Relaxed crystal structures

Li3Mo6S8 (R3), relaxed in r2SCAN:
{"group": "R3", "cell": {"a": 10.109, "c": 9.949}, "sites": [["Mo", "9b", 0.0103, 0.1562, 0.396], ["Mo", "9b", 0.9884, 0.844, 0.6151], ["S", "9b", 0.0407, 0.3927, 0.2663], ["S", "9b", 0.9587, 0.6044, 0.7436], ["S", "3a", 0, 0, 0.1977], ["S", "3a", 0, 0, 0.8141], ["Li", "9b", 0.1863, 0.1159, 0.0093]]}

LiMo3AsS5 (Cmc21), relaxed in r2SCAN:
{"group": "Cmc2_1", "cell": {"a": 9.661, "b": 5.585, "c": 13.7}, "sites": [["Mo", "4a", 0, 0.6838, 0.25], ["Mo", "8b", 0.1677, 0.1822, 0.25], ["As", "4a", 0, 0.3503, 0.3759], ["S", "8b", 0.1663, 0.8504, 0.3629], ["S", "4a", 0, 0.3489, 0.1401], ["S", "8b", 0.1663, 0.8498, 0.1372], ["Li", "4a", 0, 0.9754, 0.5051]]}

LiMo3AsS5 (Cm), relaxed in r2SCAN:
{"group": "Cm", "cell": {"a": 5.582, "b": 9.67, "c": 7.618, "beta": 103.87}, "sites": [["Mo", "2a", 0.3333, 0, 0], ["Mo", "4b", 0.8269, 0.1687, -0.0002], ["As", "2a", 0.0711, 0, 0.2296], ["S", "4b", 0.5644, 0.1666, 0.2096], ["S", "2a", 0.9274, 0, 0.7981], ["S", "4b", 0.4284, 0.168, 0.7902], ["Li", "2a", 0.1861, 0, 0.5762]]}

LiMo3AsS5 (Cm), relaxed in r2SCAN:
{"group": "Cm", "cell": {"a": 5.592, "b": 9.66, "c": 7.009, "beta": 104.2}, "sites": [["Li", "2a", 0, 0, 0], ["Mo", "2a", 0.186, 0, 0.5], ["Mo", "4b", 0.1875, 0.3322, 0.4984], ["As", "2a", 0.4458, 0, 0.2457], ["S", "2a", 0.5894, 0, 0.7205], ["S", "4b", 0.0897, 0.1666, 0.7264], ["S", "4b", 0.4494, 0.3331, 0.2716]]}
